Relaxed crystal structures

HAs3O6 (P21/c), relaxed in HSE06:
{"group": "P2_1/c", "cell": {"a": 12.722, "b": 4.678, "c": 12.274, "beta": 118.94}, "sites": [["H", "4e", 0.2242, 0.1707, 0.0392], ["As", "4e", 0.0563, 0.0396, 0.2049], ["As", "4e", 0.2535, 0.6267, 0.9847], ["As", "4e", 0.4662, 0.241, 0.8179], ["O", "4e", 0.0096, 0.6833, 0.2066], ["O", "4e", 0.1688, 0.6077, 0.4838], ["O", "4e", 0.2091, 0.0119, 0.3403], ["O", "4e", 0.2621, 0.14, 0.5829], ["O", "4e", 0.3983, 0.7284, 0.0304], ["O", "4e", 0.4605, 0.594, 0.7627]]}
